Relaxed structures from a DFT study of a vacancy of O next to interstitial H in SnO2 (P42/mnm)

They can include metastable forms and reference structures, such as a clean host or a free molecule. Learned potentials proposed many of the starting structures, and made any amorphous part.

A periodic cell (HO79Sn40, charge +3), relaxed in HSE06:
120
Lattice="9.5091 -4.7546 -6.3757 -4.7546 -9.5091 6.3757 -9.5091 4.7546 -6.3757" pbc="T T T"
O 0.913 -0.912 -11.155
O 1.407 -3.263 -9.568
O -3.295 1.445 -9.596
O -1.441 -1.413 -9.526
O -3.811 -5.669 -7.974
O 0.858 -5.543 -7.963
O 3.774 -3.874 -7.974
O -0.982 -3.798 -7.973
Sn 2.358 -2.36 -7.971
Sn -2.409 -2.339 -7.954
O -3.856 -0.901 -7.975
O 0.946 -0.87 -7.962
O -5.699 0.914 -7.979
O -3.256 -8.078 -6.385
O 3.442 -6.373 -6.445
O -1.42 -6.216 -6.384
Sn -4.754 -4.747 -6.414
Sn -0.07 -4.674 -6.353
Sn 4.762 -4.683 -6.39
O -3.321 -3.282 -6.372
O 1.419 -3.264 -6.374
O 6.219 -3.274 -6.379
O -6.226 -1.469 -6.366
O -1.465 -1.438 -6.369
Sn -4.792 0.002 -6.374
O -3.312 1.436 -6.368
O -8.072 1.457 -6.371
O -3.764 -5.72 -4.882
O -5.667 -8.578 -4.784
O -0.869 -8.597 -4.786
Sn -2.31 -7.172 -4.804
Sn 2.379 -7.159 -4.794
Sn -7.108 -7.12 -4.786
O 0.929 -5.674 -4.821
O 5.655 -5.686 -4.813
O -5.649 -3.865 -4.768
O 3.795 -3.865 -4.798
Sn -7.129 -2.395 -4.773
Sn -2.411 -2.351 -4.796
Sn 2.365 -2.367 -4.785
O -8.601 -0.916 -4.75
O -3.865 -0.921 -4.776
O 0.939 -0.886 -4.791
O -5.709 0.899 -4.764
Sn -7.139 2.379 -4.78
Sn 7.173 -7.041 -4.717
O -0.976 -3.826 -4.745
Sn -4.621 -4.88 -3.337
O -1.453 -10.971 -3.187
Sn -4.73 -9.479 -3.182
Sn 0.024 -9.541 -3.187
O 1.468 -8.069 -3.203
O -3.307 -7.99 -3.183
O 6.195 -8.01 -3.204
O -1.482 -6.185 -3.181
O 3.303 -6.242 -3.213
Sn -9.496 -4.793 -3.176
Sn 0.005 -4.756 -3.193
Sn 4.727 -4.756 -3.197
O -3.374 -3.28 -3.155
O 1.433 -3.294 -3.194
O -10.92 -1.47 -3.179
O -1.457 -1.435 -3.232
Sn -4.762 -0.003 -3.181
Sn -9.581 0.075 -3.211
O -3.313 1.447 -3.164
Sn 4.756 -9.493 -3.147
O -6.19 -6.158 -3.15
O -7.978 -3.346 -3.13
O -6.172 -1.541 -3.132
Sn -2.319 -2.319 -1.65
Sn 2.408 -11.885 -1.598
O 0.952 -10.439 -1.6
O -5.667 -8.564 -1.594
O -0.895 -8.606 -1.59
O 3.825 -8.575 -1.596
Sn -7.169 -7.191 -1.607
Sn -2.321 -7.165 -1.591
Sn 2.362 -7.131 -1.597
O -8.579 -5.716 -1.594
O 0.907 -5.679 -1.601
O -3.905 -5.558 -1.577
O -10.38 -3.826 -1.594
O -0.98 -3.847 -1.579
Sn -11.86 -2.378 -1.592
Sn 2.362 -2.382 -1.596
Sn -7.322 -2.194 -1.596
O -3.814 -0.914 -1.582
O 0.888 -0.948 -1.595
O -7.973 -3.345 -0.06
O -3.618 -3.203 -0.066
O -1.431 -10.987 -0.002
O 3.322 -10.962 -0.002
Sn -4.759 -9.496 0.002
Sn 0.037 -9.548 -0.003
O 1.465 -8.063 0.011
O -3.335 -7.968 -0.001
O -10.973 -6.221 -0.002
O -6.259 -6.215 -0.021
O -1.481 -6.186 -0.003
Sn -9.504 -4.793 -0.011
Sn 0.015 -4.76 -0.001
Sn -14.244 -4.746 -0.002
H -4.377 -2.579 -0.008
O -1.49 -1.481 0.005
Sn -4.692 -5.046 0.17
O -1.011 -3.829 1.545
O 0.956 -10.432 1.609
O -5.665 -8.56 1.594
O -0.866 -8.611 1.593
Sn -7.169 -7.171 1.614
Sn -2.295 -7.189 1.616
O -8.573 -5.688 1.583
O -5.652 -3.904 1.559
O -3.727 -5.708 1.712
O -1.458 -10.977 3.187
Sn -4.731 -9.49 3.182
O -3.25 -8.076 3.199
O -6.194 -6.218 3.172
O -5.672 -8.603 4.784

A periodic cell (HO79Sn40, charge +3), relaxed in DD-r2SCAN (24.3% exact exchange):
120
Lattice="9.4416 -4.7208 -6.343 -4.7208 -9.4416 6.343 -9.4416 4.7208 -6.343" pbc="T T T"
O 0.907 -0.909 -11.098
O 1.393 -3.242 -9.52
O -1.43 -1.404 -9.478
O -3.275 1.429 -9.549
O -3.783 -5.633 -7.934
O 0.853 -5.509 -7.923
O -0.978 -3.771 -7.933
O 3.743 -3.848 -7.935
Sn -2.393 -2.324 -7.914
Sn 2.34 -2.346 -7.931
O -3.828 -0.898 -7.934
O 0.941 -0.867 -7.922
O -5.662 0.906 -7.939
O -3.237 -8.025 -6.353
O 3.414 -6.324 -6.412
O -1.41 -6.172 -6.351
Sn -4.721 -4.716 -6.382
Sn 4.724 -4.653 -6.358
Sn -0.07 -4.644 -6.322
O -3.301 -3.262 -6.34
O 6.171 -3.254 -6.347
O 1.405 -3.244 -6.342
O -6.181 -1.459 -6.334
O -1.453 -1.427 -6.337
Sn -4.76 0 -6.342
O -8.018 1.442 -6.339
O -3.293 1.422 -6.335
O -3.737 -5.682 -4.858
O -5.63 -8.517 -4.759
O -0.866 -8.535 -4.762
Sn -7.06 -7.071 -4.762
Sn -2.297 -7.123 -4.781
Sn 2.362 -7.111 -4.77
O 5.615 -5.65 -4.791
O 0.924 -5.639 -4.798
O 3.763 -3.838 -4.774
Sn 2.347 -2.352 -4.761
Sn -2.394 -2.337 -4.771
O -3.836 -0.919 -4.752
O 0.934 -0.883 -4.768
Sn -7.09 2.361 -4.756
Sn 7.122 -6.994 -4.694
O -5.612 -3.838 -4.745
O -0.972 -3.8 -4.721
Sn -7.079 -2.382 -4.75
O -8.536 -0.915 -4.726
O -5.672 0.891 -4.739
Sn -4.59 -4.846 -3.319
O -1.442 -10.894 -3.172
Sn 0.021 -9.473 -3.171
Sn -4.697 -9.414 -3.167
O 1.455 -8.016 -3.188
O 6.148 -7.957 -3.189
O -3.288 -7.935 -3.168
O 3.281 -6.198 -3.197
O -1.472 -6.141 -3.166
Sn -9.43 -4.76 -3.161
Sn 0.004 -4.726 -3.177
Sn 4.693 -4.725 -3.182
O 1.419 -3.274 -3.179
O -10.842 -1.46 -3.163
O -1.445 -1.425 -3.217
Sn -4.729 -0.007 -3.166
Sn -9.513 0.072 -3.195
Sn 4.721 -9.427 -3.131
O -6.146 -6.114 -3.132
O -7.923 -3.328 -3.114
O -3.353 -3.259 -3.137
O -6.125 -1.534 -3.116
O -3.292 1.433 -3.149
Sn 2.389 -11.803 -1.591
O 0.946 -10.368 -1.593
O -5.631 -8.503 -1.587
O -0.894 -8.543 -1.582
O 3.795 -8.515 -1.589
Sn -7.121 -7.142 -1.6
Sn -2.311 -7.11 -1.584
Sn 2.345 -7.083 -1.59
O -8.521 -5.681 -1.587
O 0.901 -5.644 -1.594
O -3.872 -5.525 -1.57
O -10.309 -3.798 -1.586
O -0.976 -3.821 -1.571
Sn -11.777 -2.363 -1.584
Sn 2.344 -2.367 -1.589
Sn -2.301 -2.302 -1.642
Sn -7.267 -2.186 -1.589
O -3.786 -0.91 -1.573
O 0.882 -0.945 -1.588
O -7.918 -3.327 -0.061
O -3.587 -3.185 -0.066
O -1.42 -10.91 -0.003
O 3.298 -10.885 -0.002
Sn 0.035 -9.482 -0.004
Sn -4.726 -9.43 0.002
O 1.452 -8.01 0.009
O -3.317 -7.913 -0.001
O -10.895 -6.177 -0.003
O -6.213 -6.17 -0.023
O -1.47 -6.142 -0.003
Sn -9.436 -4.761 -0.011
Sn -14.146 -4.715 -0.002
Sn 0.014 -4.73 -0.001
H -4.341 -2.563 -0.002
O -1.477 -1.469 0.005
Sn -4.656 -5.011 0.167
O -5.613 -3.874 1.548
O -1.006 -3.804 1.536
O 0.95 -10.361 1.599
O -5.628 -8.499 1.585
O -0.863 -8.55 1.584
Sn -7.119 -7.121 1.605
Sn -2.281 -7.139 1.608
O -8.512 -5.65 1.574
O -3.7 -5.67 1.704
O -1.447 -10.899 3.17
Sn -4.699 -9.425 3.164
O -3.231 -8.022 3.182
O -6.149 -6.172 3.154
O -5.635 -8.542 4.758

A periodic cell (HO79Sn40, charge +3), relaxed in r2SCAN:
120
Lattice="9.5192 -4.7596 -6.4013 -4.7596 -9.5192 6.4013 -9.5192 4.7596 -6.4013" pbc="T T T"
O 0.914 -0.916 -11.2
O 1.405 -3.268 -9.607
O -1.441 -1.418 -9.565
O -3.302 1.443 -9.637
O -3.814 -5.678 -8.007
O 0.864 -5.555 -7.995
O 3.772 -3.882 -8.008
O -0.985 -3.806 -8.006
Sn 2.359 -2.365 -8.004
Sn -2.411 -2.343 -7.987
O -3.858 -0.903 -8.007
O 0.948 -0.873 -7.994
O -5.708 0.913 -8.012
O 3.454 -6.385 -6.471
O -3.264 -8.089 -6.411
O -1.421 -6.225 -6.41
Sn -4.759 -4.755 -6.44
Sn -0.069 -4.684 -6.38
Sn 4.765 -4.689 -6.416
O -3.327 -3.288 -6.399
O 1.417 -3.269 -6.4
O 6.222 -3.277 -6.405
O -6.232 -1.472 -6.393
O -1.465 -1.441 -6.396
Sn -4.798 -0.001 -6.4
O -3.319 1.435 -6.393
O -8.083 1.456 -6.397
O -3.77 -5.725 -4.899
O -5.676 -8.589 -4.803
O -0.873 -8.605 -4.806
Sn -2.317 -7.18 -4.824
Sn 2.381 -7.17 -4.813
Sn -7.117 -7.128 -4.806
O 0.933 -5.684 -4.842
O 5.662 -5.693 -4.833
O -5.659 -3.869 -4.791
O 3.793 -3.872 -4.817
O -0.979 -3.834 -4.765
Sn -7.138 -2.401 -4.794
Sn -2.414 -2.357 -4.816
Sn 2.366 -2.371 -4.805
O -8.607 -0.921 -4.769
O -3.867 -0.925 -4.797
O 0.942 -0.888 -4.811
O -5.719 0.896 -4.783
Sn -7.148 2.38 -4.8
Sn 7.178 -7.053 -4.738
Sn -4.632 -4.881 -3.346
O -1.454 -10.984 -3.201
Sn 0.02 -9.551 -3.2
Sn -4.737 -9.492 -3.196
Sn 4.76 -9.505 -3.16
O 1.466 -8.08 -3.216
O -3.316 -7.999 -3.198
O 6.199 -8.021 -3.216
O 3.309 -6.251 -3.225
O -6.199 -6.166 -3.16
O -1.484 -6.193 -3.196
Sn -9.509 -4.8 -3.19
Sn 0.004 -4.764 -3.206
Sn 4.732 -4.764 -3.211
O -3.38 -3.281 -3.167
O 1.431 -3.299 -3.208
O -10.93 -1.475 -3.192
O -1.456 -1.438 -3.247
Sn -4.767 -0.006 -3.195
Sn -9.59 0.071 -3.223
O -3.32 1.448 -3.177
O -7.988 -3.357 -3.145
O -6.172 -1.549 -3.147
Sn -2.319 -2.321 -1.656
Sn 2.408 -11.899 -1.605
O 0.953 -10.451 -1.607
O -5.677 -8.575 -1.602
O -0.902 -8.615 -1.597
O 3.826 -8.586 -1.602
Sn -7.18 -7.202 -1.614
Sn -2.33 -7.17 -1.599
Sn 2.364 -7.141 -1.604
O -8.593 -5.727 -1.601
O 0.909 -5.688 -1.609
O -3.899 -5.571 -1.585
O -0.984 -3.855 -1.585
O -10.394 -3.831 -1.601
Sn -11.874 -2.383 -1.599
Sn 2.363 -2.387 -1.603
Sn -7.321 -2.208 -1.604
O 0.888 -0.952 -1.602
O -3.814 -0.912 -1.589
O -7.982 -3.356 -0.06
O -3.619 -3.206 -0.067
O -1.432 -11.002 -0.002
O 3.326 -10.976 -0.003
Sn 0.035 -9.559 -0.004
Sn -4.765 -9.508 0.002
O 1.463 -8.073 0.009
O -3.346 -7.976 0
O -10.986 -6.229 -0.003
O -6.269 -6.222 -0.024
O -1.482 -6.194 -0.003
Sn -14.262 -4.753 -0.002
Sn -9.516 -4.8 -0.011
Sn 0.014 -4.768 -0.002
H -4.385 -2.582 -0.011
O -1.488 -1.483 0.005
Sn -4.698 -5.05 0.166
O 0.957 -10.444 1.614
O -5.674 -8.57 1.6
O -0.87 -8.621 1.598
Sn -7.178 -7.179 1.62
Sn -2.301 -7.197 1.622
O -8.583 -5.695 1.589
O -5.662 -3.908 1.567
O -1.015 -3.839 1.55
O -3.729 -5.712 1.718
O -1.461 -10.99 3.199
Sn -4.737 -9.502 3.194
O -3.258 -8.086 3.211
O -6.199 -6.226 3.184
O -5.682 -8.614 4.802
